Relaxed structures from a DFT study of a Si dangling bond (backed by three Si, a centre of the Pb family) near the interface of SiO2 on Si(110)

They can include metastable forms and reference structures, such as a clean host or a free molecule. Learned potentials proposed many of the starting structures, and made any amorphous part.

A reaction's end (H8NO73Si152, net moment 1 μB), relaxed in r2SCAN:
234
Lattice="10.8886 0 0 0 11.5491 0 -0.1241 0.8352 31.0585" pbc="T T T"
Si 1.529 4.104 0.528
Si 1.503 0.319 0.605
Si 7.927 2.163 0.625
Si 7.962 6.086 0.639
Si 2.874 6.053 0.674
Si 1.443 7.902 0.667
Si 2.728 9.873 0.7
Si 6.633 0.21 0.828
Si 2.907 2.203 0.761
Si 6.673 4.137 0.844
Si 8.077 9.928 0.802
Si 6.691 8.041 0.856
Si 9.505 2.204 2.427
Si 0.032 4.119 2.426
Si 9.522 6.043 2.446
Si 0.014 0.301 2.484
Si -0.003 7.961 2.544
Si 9.545 9.912 2.617
Si 4.074 6.045 2.693
Si 3.995 9.887 2.689
Si 5.348 0.251 2.757
Si 4.053 2.209 2.782
Si 5.401 4.122 2.777
Si 5.384 7.998 2.772
Si 8.185 2.198 4.443
Si 1.293 0.284 4.497
Si 1.287 4.129 4.467
Si 2.653 6.046 4.549
Si 8.188 6.044 4.452
Si 1.298 7.967 4.524
Si 6.817 0.273 4.571
Si 2.636 2.208 4.61
Si 6.836 4.123 4.592
Si 6.829 7.973 4.594
Si 2.635 9.9 4.574
Si 8.181 9.902 4.55
Si 10.853 0.277 6.445
Si 9.497 2.197 6.412
Si 10.847 4.128 6.418
Si 9.495 6.052 6.422
Si 5.422 0.278 6.472
Si 4.055 2.205 6.485
Si 5.431 4.125 6.482
Si 4.055 6.044 6.452
Si 5.422 7.971 6.485
Si 10.853 7.97 6.464
Si 4.053 9.9 6.465
Si 9.504 9.899 6.483
Si 8.131 2.2 8.345
Si 1.332 4.125 8.348
Si 1.341 0.274 8.366
Si 6.769 0.275 8.398
Si 2.697 2.203 8.398
Si 6.773 4.125 8.405
Si 2.701 6.047 8.377
Si 8.128 6.053 8.353
Si 1.342 7.972 8.381
Si 6.765 7.974 8.415
Si 2.703 9.898 8.399
Si 8.127 9.898 8.392
Si 4.05 2.2 10.321
Si 9.497 2.196 10.267
Si -0.036 4.128 10.271
Si 5.412 4.125 10.325
Si 4.053 6.05 10.306
Si 9.495 6.055 10.272
Si -0.023 7.974 10.307
Si 5.413 7.975 10.346
Si 4.051 9.897 10.338
Si 9.502 9.895 10.301
Si -0.029 11.82 10.287
Si 5.409 11.823 10.321
Si 2.67 2.199 12.224
Si 8.133 2.195 12.192
Si 1.319 4.131 12.202
Si 6.78 4.126 12.238
Si 2.687 6.052 12.22
Si 8.14 6.054 12.202
Si 1.328 7.977 12.248
Si 8.15 9.896 12.227
Si 1.321 11.816 12.222
Si 6.779 11.811 12.233
Si 6.779 7.983 12.273
Si 2.691 9.9 12.27
Si 4.059 2.185 14.117
Si 9.505 2.192 14.097
Si -0.035 4.12 14.13
Si 4.073 6.067 14.123
Si 9.493 6.059 14.123
Si -0.032 11.817 14.149
Si 5.405 11.823 14.15
Si 5.401 4.113 14.152
Si -0.026 7.974 14.184
Si 5.407 7.991 14.207
Si 4.029 9.902 14.227
Si 9.492 9.89 14.161
Si 8.188 2.205 16.029
Si 1.451 4.102 15.963
Si 8.065 6.05 15.99
Si 2.709 6.061 16.018
Si 8.059 9.901 16.036
Si 2.771 2.163 16.074
Si 6.765 4.1 16.064
Si 1.295 7.962 16.149
Si 1.322 11.851 16.08
Si 6.767 11.852 16.062
Si 6.691 7.986 16.193
Si 2.659 9.896 16.183
Si 9.495 5.93 17.811
Si 9.618 2.332 17.92
Si 0.175 4.186 17.872
Si 9.415 9.959 17.917
Si 4.151 2.175 17.975
Si 5.438 4.118 18.037
Si 4.008 5.994 17.965
Si 10.667 7.958 17.985
Si -0.069 11.824 17.987
Si 5.443 11.773 18.02
Si 5.272 7.937 18.167
Si 3.951 9.971 18.194
O 8.572 2.754 19.13
O 8.584 5.512 19.132
O 1.007 4.32 19.309
O 3.039 6.004 19.294
O 8.569 10.103 19.331
O 0.836 11.596 19.337
O 6.428 11.664 19.339
O 6.362 4.136 19.412
O 6.087 7.636 19.592
O 3.087 10.29 19.583
Si 7.952 4.136 19.718
Si 1.882 5.356 20.21
Si 0.226 7.922 20.275
Si 7.464 10.824 20.253
Si 1.69 10.673 20.357
O 1.001 9.264 20.744
O 0.969 6.562 20.779
H 9.778 7.94 20.9
Si 6.139 8.145 21.121
O 6.753 9.64 21.099
O 8.312 4.112 21.27
O 8.104 11.878 21.297
H 4.815 0.709 21.413
H 4.537 10.653 21.435
O 2.539 4.605 21.465
O 1.724 11.505 21.725
O 4.654 8.236 21.786
N 4.504 11.492 21.996
O 6.981 7.158 22.109
O 3.016 2.167 22.315
O 4.968 3.949 22.357
Si 3.355 3.724 22.518
Si 8.755 4.587 22.73
H 5.184 11.389 22.736
Si 7.765 0.831 22.797
O 6.653 2 22.814
O 9.211 6.15 22.803
Si 2.111 0.97 22.919
O 9.999 3.724 23.255
Si 8.114 7.243 23.285
Si 6.104 3.406 23.391
Si 4.462 8.339 23.398
O 8.437 8.835 23.446
O 9.101 1.275 23.542
O 0.773 1.718 23.492
O 7.389 4.372 23.599
O 7.107 11.16 23.603
O 3.203 9.255 23.77
Si 10.265 2.297 23.983
O 4.161 6.858 24.002
O 5.833 8.956 24.024
O 2.964 4.085 24.057
Si 7.269 9.691 24.212
O 2.675 11.766 24.248
H 0.388 9.164 24.579
O 0.783 10.037 24.619
Si 2.379 10.258 24.748
O 5.36 3.266 24.833
O 7.833 6.833 24.847
Si 3.914 3.805 25.347
Si 3.634 6.697 25.534
O 10.129 2.533 25.589
O 2.028 6.953 25.624
O 7.616 9.879 25.778
O 10.305 7.157 25.906
O 9.087 4.883 26.139
O 4.032 5.236 26.108
Si 8.826 6.476 26.082
O 3.266 2.688 26.301
O 2.863 10.021 26.285
H 6.746 12.237 26.272
O 4.387 7.854 26.364
Si 0.826 7.024 26.703
Si 9.469 3.435 26.753
Si 6.796 10.87 26.786
O 5.313 10.294 26.945
Si 4.078 9.286 27.056
O 8.127 2.799 27.41
O 8.153 7.045 27.433
O 1.374 1.298 27.567
O 0.893 5.732 27.644
Si 2.652 2.269 27.722
O 1.036 8.282 27.682
O 10.475 3.575 28.018
O 7.484 10.842 28.249
O 9.867 12.011 28.345
O 2.181 3.612 28.506
O 9.702 9.408 28.494
O 3.742 1.469 28.618
Si 0.803 4.454 28.605
O 3.866 8.909 28.62
O 7.373 4.957 28.707
Si 0.546 12.111 28.74
O 5.924 2.841 28.849
Si 7.446 3.358 28.77
Si 7.421 6.556 28.781
Si 0.377 9.166 28.845
O 5.913 7.151 28.857
O 1.124 10.604 28.911
Si 8.944 10.786 28.888
Si 4.762 8.002 29.624
Si 4.804 2.048 29.689
O 8.298 2.915 30.09
O 0.569 4.882 30.148
O 8.297 6.985 30.089
O 0.676 1.323 30.168
O 0.49 8.497 30.31
O 3.763 7.002 30.421
O 5.532 0.885 30.543
O 8.871 10.867 30.496
O 5.515 9 30.645
H 3.546 10.708 30.616
O 4.007 3.026 30.702
H 5.588 5.033 30.772

A reaction's end (H8NO73Si152, net moment 1 μB), relaxed in r2SCAN:
234
Lattice="10.8886 0 0 0 11.5491 0 -0.1241 0.8352 31.0585" pbc="T T T"
Si 1.526 4.092 0.547
Si 1.503 0.31 0.623
Si 7.928 2.151 0.633
Si 2.869 6.042 0.689
Si 7.96 6.072 0.65
Si 1.438 7.892 0.684
Si 2.726 9.861 0.715
Si 6.633 0.199 0.841
Si 2.909 2.193 0.776
Si 8.075 9.916 0.819
Si 6.671 4.123 0.856
Si 6.69 8.027 0.869
Si 9.504 2.188 2.439
Si 0.03 4.104 2.442
Si 0.014 0.287 2.5
Si 9.52 6.028 2.457
Si -0.005 7.946 2.56
Si 9.545 9.897 2.631
Si 4.072 6.03 2.706
Si 3.995 9.873 2.702
Si 5.349 0.237 2.77
Si 4.053 2.195 2.796
Si 5.4 4.107 2.79
Si 5.383 7.982 2.784
Si 1.294 0.268 4.513
Si 8.185 2.181 4.456
Si 1.288 4.113 4.481
Si 8.188 6.028 4.465
Si 1.299 7.95 4.539
Si 6.818 0.257 4.584
Si 2.636 2.192 4.624
Si 6.836 4.107 4.605
Si 2.655 6.03 4.565
Si 6.828 7.956 4.608
Si 2.636 9.883 4.588
Si 8.181 9.886 4.565
Si 9.501 2.183 6.424
Si 10.848 4.112 6.431
Si 9.497 6.037 6.433
Si 5.424 0.262 6.486
Si 10.854 0.259 6.46
Si 4.06 2.19 6.497
Si 5.433 4.109 6.497
Si 4.06 6.03 6.466
Si 5.424 7.955 6.5
Si 10.855 7.953 6.478
Si 4.057 9.885 6.478
Si 9.508 9.883 6.497
Si 1.345 0.261 8.379
Si 6.776 0.26 8.407
Si 2.7 2.189 8.407
Si 8.136 2.186 8.358
Si 1.337 4.112 8.356
Si 6.779 4.111 8.415
Si 2.705 6.032 8.392
Si 8.133 6.039 8.364
Si 1.347 7.959 8.393
Si 6.771 7.962 8.426
Si 2.708 9.885 8.411
Si 8.135 9.884 8.407
Si 4.063 2.189 10.322
Si 9.51 2.187 10.276
Si -0.03 4.115 10.277
Si 5.417 4.113 10.332
Si 4.066 6.041 10.317
Si 9.509 6.046 10.278
Si -0.015 7.962 10.321
Si 4.064 9.888 10.342
Si 9.516 9.886 10.31
Si -0.021 11.809 10.303
Si 5.417 11.811 10.327
Si 5.419 7.964 10.355
Si 2.684 2.191 12.221
Si 8.148 2.188 12.201
Si 1.337 4.13 12.2
Si 6.795 4.124 12.238
Si 2.707 6.047 12.234
Si 8.153 6.049 12.205
Si 8.161 9.887 12.234
Si 1.337 11.81 12.233
Si 6.793 11.808 12.232
Si 1.339 7.97 12.257
Si 6.788 7.979 12.275
Si 2.704 9.888 12.274
Si 4.092 2.189 14.101
Si 9.531 2.198 14.102
Si -0.019 4.126 14.121
Si 4.097 6.073 14.137
Si 9.515 6.059 14.118
Si 5.425 11.819 14.149
Si 5.423 4.121 14.156
Si -0.017 7.975 14.19
Si 5.429 7.995 14.216
Si 4.051 9.903 14.227
Si 9.511 9.891 14.165
Si -0.021 11.816 14.16
Si 2.766 2.17 16.018
Si 8.23 2.211 16.042
Si 1.463 4.125 15.952
Si 2.73 6.078 16.037
Si 8.103 6.053 15.995
Si 8.098 9.911 16.048
Si 6.795 4.103 16.063
Si 1.323 11.842 16.097
Si 6.801 11.859 16.05
Si 1.305 7.977 16.158
Si 6.73 7.994 16.192
Si 2.685 9.9 16.179
Si 9.51 5.947 17.831
Si 4.199 2.176 17.883
Si 9.65 2.344 17.944
Si 0.189 4.208 17.86
Si 5.467 4.144 18.027
Si 4.033 6.019 17.979
Si 10.687 7.974 18.009
Si 9.415 9.965 17.96
Si -0.052 11.816 18.026
Si 5.482 11.758 17.991
Si 5.324 7.944 18.154
Si 3.999 9.955 18.166
O 8.588 5.519 19.145
H 2.334 1.328 19.249
O 8.602 2.766 19.156
N 2.994 2.113 19.343
O 1.104 4.325 19.29
H 2.386 2.944 19.387
O 6.368 4.125 19.421
O 3.107 6.03 19.354
O 8.522 10.101 19.352
O 0.922 11.623 19.382
O 6.413 11.725 19.356
O 6.112 7.668 19.6
O 3.139 10.269 19.573
Si 7.959 4.142 19.727
Si 1.919 5.396 20.229
H 3.427 2.006 20.265
Si 0.236 7.933 20.293
Si 7.427 10.853 20.265
Si 1.767 10.628 20.37
O 0.985 6.569 20.806
O 1.02 9.273 20.794
H 9.8 7.956 20.94
Si 6.116 8.184 21.126
O 6.658 9.71 21.116
O 8.289 4.13 21.286
O 8.091 11.893 21.31
O 2.529 4.548 21.46
O 1.978 11.496 21.712
O 4.63 8.215 21.792
O 6.987 7.205 22.101
O 3.084 2.138 22.333
O 4.96 3.991 22.38
Si 3.364 3.731 22.554
Si 8.742 4.606 22.741
Si 7.707 0.837 22.802
O 6.606 2.016 22.798
O 9.198 6.167 22.811
Si 2.092 0.993 22.944
O 9.99 3.728 23.244
Si 8.108 7.276 23.289
O 0.721 1.698 23.425
Si 6.098 3.419 23.407
Si 4.451 8.339 23.399
O 8.424 8.87 23.452
O 9.042 1.29 23.564
O 7.387 4.372 23.623
O 7.026 11.17 23.586
O 3.211 9.29 23.763
Si 10.221 2.3 23.977
O 4.117 6.864 24.005
O 5.826 8.926 24.037
O 2.931 4.053 24.079
Si 7.235 9.713 24.208
O 2.724 11.793 24.23
O 0.8 10.129 24.589
H 0.347 9.291 24.705
O 5.343 3.277 24.842
O 7.831 6.85 24.847
Si 2.401 10.284 24.755
Si 3.9 3.801 25.375
Si 3.609 6.705 25.543
O 10.138 2.54 25.581
O 2.005 6.958 25.633
O 7.605 9.918 25.766
O 10.292 7.167 25.921
O 9.085 4.885 26.128
O 4.007 5.241 26.111
Si 8.814 6.48 26.088
H 6.722 0.712 26.297
O 3.259 2.678 26.318
O 2.863 10.034 26.289
O 4.369 7.86 26.363
Si 0.811 7.028 26.723
Si 9.468 3.441 26.754
Si 6.786 10.888 26.796
O 5.307 10.296 26.948
Si 4.075 9.289 27.07
O 8.128 2.798 27.407
O 8.135 7.038 27.437
O 1.365 1.297 27.581
Si 2.645 2.264 27.747
O 0.886 5.74 27.664
O 1.03 8.295 27.685
O 10.478 3.579 28.013
O 7.481 10.844 28.252
O 9.861 12.01 28.357
O 2.179 3.617 28.511
O 9.697 9.408 28.5
O 3.737 1.461 28.632
Si 0.799 4.455 28.621
O 3.863 8.907 28.628
O 7.361 4.946 28.697
O 5.921 2.823 28.845
Si 7.442 3.347 28.774
Si 7.406 6.544 28.79
Si 0.539 12.11 28.76
O 5.898 7.139 28.857
Si 0.371 9.167 28.862
O 1.119 10.604 28.921
Si 8.938 10.784 28.901
Si 4.756 7.993 29.637
Si 4.805 2.038 29.702
O 8.294 2.908 30.091
O 8.285 6.97 30.093
O 0.674 1.322 30.183
O 0.562 4.87 30.162
O 0.487 8.491 30.319
O 3.75 6.997 30.426
O 8.863 10.859 30.505
O 5.534 0.874 30.551
H 3.539 10.695 30.627
O 4.006 3.019 30.708
O 5.518 8.988 30.651
H 5.591 5.022 30.779

A reaction's end (H8NO73Si152, net moment 1 μB), relaxed in r2SCAN:
234
Lattice="10.8886 0 0 0 11.5491 0 -0.1241 0.8352 31.0585" pbc="T T T"
Si 1.541 4.093 0.537
Si 1.521 0.314 0.617
Si 7.946 2.156 0.627
Si 7.977 6.077 0.644
Si 2.884 6.044 0.681
Si 1.454 7.895 0.678
Si 2.743 9.865 0.709
Si 6.651 0.204 0.838
Si 2.927 2.197 0.771
Si 8.091 9.921 0.812
Si 6.69 4.128 0.853
Si 6.706 8.032 0.863
Si 9.521 2.193 2.438
Si 0.049 4.108 2.44
Si 0.033 0.291 2.497
Si 9.538 6.032 2.454
Si 0.013 7.95 2.557
Si 9.562 9.901 2.626
Si 4.088 6.032 2.701
Si 4.012 9.877 2.697
Si 5.367 0.242 2.768
Si 4.071 2.199 2.794
Si 5.419 4.111 2.788
Si 5.401 7.986 2.78
Si 1.312 0.272 4.511
Si 8.204 2.185 4.458
Si 1.306 4.116 4.482
Si 8.207 6.031 4.463
Si 1.317 7.953 4.537
Si 6.836 0.26 4.582
Si 2.655 2.195 4.624
Si 6.853 4.11 4.605
Si 2.673 6.032 4.562
Si 6.846 7.959 4.604
Si 2.655 9.887 4.585
Si 8.199 9.889 4.561
Si 9.516 2.183 6.431
Si -0.021 4.112 6.435
Si 9.514 6.036 6.435
Si -0.016 0.262 6.46
Si 5.443 0.263 6.485
Si 4.075 2.19 6.501
Si 5.451 4.109 6.499
Si 4.075 6.028 6.467
Si -0.015 7.954 6.478
Si 5.443 7.955 6.497
Si 4.074 9.885 6.475
Si 9.524 9.883 6.496
Si 1.361 0.257 8.383
Si 6.79 0.258 8.411
Si 2.718 2.185 8.415
Si 8.153 2.182 8.371
Si 1.353 4.106 8.367
Si 6.794 4.107 8.424
Si 2.722 6.028 8.395
Si 8.15 6.034 8.368
Si 1.363 7.954 8.396
Si 6.787 7.955 8.428
Si 2.724 9.881 8.409
Si 8.148 9.88 8.408
Si 4.07 2.182 10.34
Si 9.518 2.177 10.3
Si -0.012 4.105 10.296
Si 5.437 4.104 10.349
Si 4.074 6.026 10.327
Si 9.523 6.033 10.287
Si 0 7.955 10.323
Si 4.074 9.876 10.346
Si 9.522 9.876 10.32
Si -0.006 11.801 10.309
Si 5.43 11.805 10.331
Si 5.435 7.952 10.358
Si 8.16 2.172 12.238
Si 1.338 4.105 12.233
Si 2.708 6.023 12.241
Si 8.171 6.028 12.216
Si 8.164 9.877 12.244
Si 1.349 11.793 12.242
Si 6.798 11.796 12.242
Si 2.697 2.18 12.25
Si 6.807 4.107 12.265
Si 6.805 7.949 12.281
Si 1.351 7.952 12.265
Si 2.716 9.874 12.276
Si 4.092 2.186 14.142
Si 9.517 6.032 14.143
Si 9.529 2.16 14.159
Si -0.02 4.09 14.163
Si 5.447 4.101 14.193
Si 4.074 6.028 14.159
Si 5.431 7.941 14.211
Si -0.018 7.96 14.192
Si 4.081 9.865 14.209
Si 9.509 9.872 14.175
Si 0.003 11.792 14.175
Si 5.424 11.806 14.151
Si 1.401 4.072 16.045
Si 2.657 6.047 16.031
Si 8.105 6.005 16.018
Si 8.062 9.851 16.038
Si 1.448 11.822 16.044
Si 8.225 2.131 16.105
Si 2.819 2.187 16.1
Si 6.798 4.056 16.128
Si 1.306 7.978 16.148
Si 6.79 11.81 16.054
Si 6.711 7.929 16.194
Si 2.74 9.859 16.161
Si 9.503 5.973 17.875
Si 9.41 9.93 17.916
Si 0.065 11.671 17.902
Si 0.11 4.131 17.983
Si 3.955 6.027 17.955
Si 10.724 7.971 18.017
Si 5.489 11.802 18
Si 4.151 2.181 18.073
Si 5.394 4.191 18.054
Si 9.451 2.357 18.163
Si 5.282 7.932 18.154
Si 4.027 9.976 18.165
O 8.158 3.136 18.868
O 8.511 5.787 19.194
H 9.689 1.397 19.312
O 3.028 6 19.323
O 8.593 10.135 19.34
O 0.823 11.44 19.337
O 6.46 11.71 19.335
N 3.094 1.974 19.415
O 1.018 4.285 19.378
H 2.3 2.585 19.544
O 6.167 4.524 19.502
O 6.082 7.665 19.589
O 3.164 10.242 19.559
Si 7.767 4.44 19.718
H 3.482 1.719 20.312
Si 1.887 5.353 20.253
Si 0.284 7.944 20.321
Si 1.794 10.627 20.347
Si 7.47 10.849 20.251
O 0.962 6.546 20.823
O 1.128 9.233 20.829
H 9.836 8.015 20.939
Si 6.127 8.18 21.112
O 6.709 9.69 21.086
O 8.273 4.207 21.219
O 8.105 11.89 21.314
O 2.518 4.562 21.502
O 1.959 11.511 21.686
O 4.651 8.228 21.793
O 7.001 7.198 22.087
O 3.095 2.126 22.397
O 4.962 3.988 22.381
Si 3.367 3.719 22.558
Si 8.735 4.619 22.695
Si 7.703 0.83 22.802
O 6.617 2.02 22.79
O 9.214 6.172 22.81
Si 2.078 0.982 22.933
O 9.96 3.698 23.177
Si 8.119 7.279 23.278
O 0.702 1.686 23.41
Si 6.102 3.421 23.396
Si 4.463 8.332 23.398
O 8.429 8.875 23.443
O 9.026 1.265 23.593
O 7.39 4.383 23.589
O 7.003 11.162 23.57
O 3.219 9.274 23.766
Si 10.207 2.294 23.952
O 4.137 6.856 24.007
O 5.836 8.913 24.047
O 2.952 4.068 24.09
Si 7.238 9.713 24.2
O 2.681 11.766 24.228
H 0.37 9.198 24.641
O 0.791 10.059 24.608
O 5.37 3.282 24.845
O 7.844 6.859 24.841
Si 2.389 10.257 24.751
Si 3.923 3.805 25.372
Si 3.629 6.699 25.543
O 10.145 2.566 25.555
O 2.024 6.955 25.637
O 7.617 9.93 25.757
O 10.309 7.17 25.92
O 9.091 4.896 26.128
O 4.03 5.24 26.123
Si 8.827 6.49 26.079
H 6.721 0.72 26.294
O 3.289 2.678 26.322
O 2.87 10.028 26.287
O 4.384 7.856 26.369
Si 9.481 3.449 26.738
Si 0.828 7.031 26.72
Si 6.793 10.894 26.786
O 5.319 10.295 26.95
Si 4.085 9.288 27.063
O 8.145 2.803 27.402
O 8.149 7.047 27.433
O 1.385 1.299 27.58
Si 2.664 2.267 27.742
O 0.897 5.745 27.669
O 1.045 8.294 27.69
O 10.493 3.578 27.999
O 7.494 10.853 28.242
O 9.878 12.015 28.354
O 2.192 3.616 28.512
O 9.71 9.412 28.499
O 3.75 1.465 28.639
Si 0.811 4.454 28.613
O 3.876 8.91 28.626
O 7.381 4.951 28.702
O 5.942 2.827 28.849
Si 7.462 3.352 28.768
Si 7.425 6.55 28.783
Si 0.555 12.113 28.755
O 5.917 7.143 28.861
Si 0.383 9.17 28.858
O 1.132 10.607 28.925
Si 8.95 10.79 28.89
Si 4.771 7.998 29.631
Si 4.823 2.043 29.701
O 8.314 2.912 30.089
O 8.305 6.976 30.09
O 0.687 1.325 30.182
O 0.572 4.863 30.159
O 0.496 8.497 30.32
O 3.769 7 30.425
O 8.874 10.867 30.498
O 5.549 0.878 30.553
H 3.559 10.698 30.625
O 4.029 3.025 30.712
O 5.53 8.992 30.651
H 5.605 5.027 30.781

A reaction's end (H8NO73Si152, net moment 1 μB), relaxed in r2SCAN:
234
Lattice="10.8886 0 0 0 11.5491 0 -0.1241 0.8352 31.0585" pbc="T T T"
Si 1.527 0.292 0.634
Si 7.952 2.133 0.644
Si 1.55 4.074 0.558
Si 2.893 6.024 0.7
Si 7.984 6.054 0.661
Si 1.462 7.874 0.694
Si 2.75 9.844 0.726
Si 2.933 2.175 0.787
Si 8.098 9.899 0.83
Si 6.656 0.181 0.852
Si 6.695 4.106 0.867
Si 6.714 8.01 0.88
Si 9.528 2.171 2.45
Si 0.038 0.269 2.511
Si 0.054 4.086 2.453
Si 9.544 6.01 2.468
Si 0.019 7.928 2.571
Si 9.569 9.879 2.642
Si 4.096 6.012 2.717
Si 4.019 9.855 2.713
Si 5.373 0.219 2.781
Si 4.078 2.177 2.807
Si 5.424 4.089 2.801
Si 5.407 7.965 2.795
Si 1.319 0.25 4.524
Si 8.209 2.163 4.467
Si 1.312 4.095 4.492
Si 8.212 6.01 4.476
Si 1.323 7.932 4.55
Si 6.842 0.239 4.595
Si 2.661 2.174 4.635
Si 6.861 4.088 4.616
Si 2.679 6.012 4.576
Si 6.853 7.938 4.619
Si 2.66 9.865 4.599
Si 8.205 9.867 4.576
Si 9.525 2.164 6.435
Si -0.016 4.094 6.442
Si 9.521 6.019 6.444
Si -0.011 0.241 6.471
Si 5.448 0.243 6.497
Si 4.084 2.172 6.508
Si 5.457 4.09 6.508
Si 4.084 6.011 6.477
Si -0.009 7.934 6.489
Si 5.448 7.937 6.511
Si 4.081 9.866 6.489
Si 9.532 9.864 6.508
Si 1.369 0.242 8.39
Si 6.8 0.242 8.418
Si 2.725 2.17 8.418
Si 8.161 2.167 8.369
Si 1.361 4.093 8.367
Si 6.803 4.093 8.426
Si 2.73 6.014 8.402
Si 8.157 6.02 8.375
Si 1.372 7.94 8.404
Si 6.795 7.943 8.437
Si 2.733 9.866 8.422
Si 8.159 9.865 8.418
Si 4.087 2.171 10.332
Si 9.534 2.168 10.287
Si -0.006 4.096 10.288
Si 5.441 4.094 10.343
Si 4.09 6.023 10.328
Si 9.533 6.027 10.289
Si 0.009 7.943 10.332
Si 9.54 9.867 10.321
Si 0.003 11.79 10.314
Si 5.441 11.792 10.338
Si 5.443 7.945 10.366
Si 4.088 9.87 10.353
Si 2.709 2.173 12.232
Si 8.172 2.17 12.212
Si 1.362 4.111 12.211
Si 6.819 4.105 12.249
Si 2.731 6.028 12.245
Si 8.178 6.031 12.216
Si 8.185 9.869 12.245
Si 1.361 11.791 12.244
Si 6.817 11.789 12.243
Si 1.363 7.952 12.268
Si 6.812 7.96 12.286
Si 2.729 9.869 12.285
Si 4.116 2.171 14.112
Si 9.555 2.179 14.113
Si 0.005 4.107 14.131
Si 9.539 6.04 14.128
Si 4.121 6.055 14.148
Si 5.447 4.102 14.167
Si 0.007 7.956 14.2
Si 5.453 7.977 14.226
Si 4.074 9.885 14.238
Si 9.535 9.873 14.176
Si 0.003 11.797 14.17
Si 5.449 11.8 14.16
Si 2.79 2.152 16.03
Si 1.486 4.107 15.963
Si 8.126 6.035 16.005
Si 2.754 6.059 16.048
Si 8.254 2.192 16.053
Si 6.819 4.085 16.074
Si 8.121 9.892 16.059
Si 1.347 11.823 16.108
Si 6.824 11.841 16.061
Si 1.329 7.958 16.169
Si 6.754 7.975 16.202
Si 2.708 9.882 16.19
Si 9.533 5.929 17.841
Si 4.222 2.157 17.895
Si 0.212 4.189 17.871
Si 9.673 2.325 17.955
Si 5.49 4.126 18.038
Si 4.057 6 17.989
Si 10.71 7.956 18.02
Si 9.438 9.947 17.971
Si 5.506 11.741 18.002
Si -0.029 11.798 18.036
Si 5.348 7.926 18.165
Si 4.022 9.937 18.177
O 8.625 2.748 19.167
O 8.61 5.501 19.154
H 2.357 1.309 19.26
O 1.127 4.306 19.301
N 3.017 2.094 19.355
H 2.409 2.926 19.398
O 6.391 4.107 19.432
O 3.131 6.011 19.365
O 8.546 10.083 19.364
O 0.945 11.605 19.392
O 6.438 11.707 19.366
O 6.136 7.651 19.611
O 3.162 10.252 19.584
Si 7.982 4.124 19.738
Si 1.943 5.378 20.239
H 3.449 1.988 20.277
Si 0.26 7.915 20.304
Si 7.452 10.835 20.275
Si 1.79 10.61 20.381
O 1.01 6.552 20.815
O 1.042 9.256 20.804
H 9.825 7.937 20.953
Si 6.139 8.167 21.137
O 6.682 9.693 21.126
O 8.314 4.113 21.296
O 8.115 11.876 21.321
O 2.551 4.529 21.47
O 2.001 11.48 21.723
O 4.654 8.199 21.803
O 7.01 7.188 22.112
O 3.108 2.12 22.344
O 4.983 3.974 22.39
Si 3.387 3.713 22.565
Si 7.731 0.82 22.813
O 6.63 1.999 22.807
Si 8.766 4.59 22.751
O 9.221 6.15 22.822
Si 2.115 0.976 22.954
O 10.013 3.711 23.256
Si 8.131 7.259 23.3
O 0.744 1.681 23.435
Si 6.121 3.402 23.417
Si 4.474 8.322 23.411
O 8.447 8.854 23.462
O 9.065 1.273 23.575
O 7.41 4.355 23.632
O 7.049 11.154 23.596
O 3.234 9.274 23.774
Si 10.244 2.283 23.988
O 4.141 6.847 24.016
O 5.849 8.91 24.049
O 2.954 4.035 24.09
Si 7.258 9.697 24.219
O 2.745 11.776 24.241
O 0.823 10.11 24.603
H 0.37 9.271 24.717
Si 2.424 10.267 24.767
O 5.366 3.258 24.852
O 7.855 6.833 24.858
Si 3.923 3.784 25.385
O 10.162 2.522 25.592
Si 3.633 6.688 25.554
O 2.029 6.94 25.644
O 7.629 9.902 25.777
O 10.316 7.149 25.933
O 9.108 4.868 26.139
O 4.032 5.224 26.121
Si 8.838 6.463 26.099
O 3.283 2.66 26.329
O 2.888 10.018 26.301
H 6.744 12.244 26.308
O 4.393 7.843 26.375
Si 0.835 7.011 26.734
Si 9.492 3.423 26.765
Si 6.809 10.871 26.807
O 5.332 10.277 26.96
Si 4.099 9.271 27.082
O 8.152 2.78 27.418
O 8.158 7.021 27.448
O 1.39 1.28 27.592
O 0.909 5.723 27.676
O 1.054 8.279 27.695
Si 2.669 2.247 27.758
O 10.502 3.562 28.023
O 7.505 10.828 28.262
O 9.886 11.993 28.368
O 2.203 3.6 28.521
O 9.721 9.391 28.511
O 3.761 1.444 28.642
Si 0.823 4.438 28.632
O 3.886 8.889 28.639
O 7.386 4.928 28.708
Si 7.466 3.33 28.785
Si 7.43 6.527 28.801
Si 0.563 12.093 28.771
O 5.945 2.806 28.857
O 5.922 7.122 28.868
Si 0.395 9.15 28.873
O 1.144 10.587 28.931
Si 8.962 10.767 28.912
Si 4.779 7.975 29.649
Si 4.829 2.021 29.713
O 8.318 2.89 30.102
O 8.309 6.953 30.104
O 0.698 1.305 30.194
O 0.586 4.852 30.173
O 0.512 8.473 30.329
O 3.774 6.978 30.437
O 8.887 10.842 30.516
O 5.558 0.857 30.562
H 3.563 10.677 30.639
O 4.029 3.002 30.719
O 5.542 8.97 30.662
H 5.615 5.004 30.79
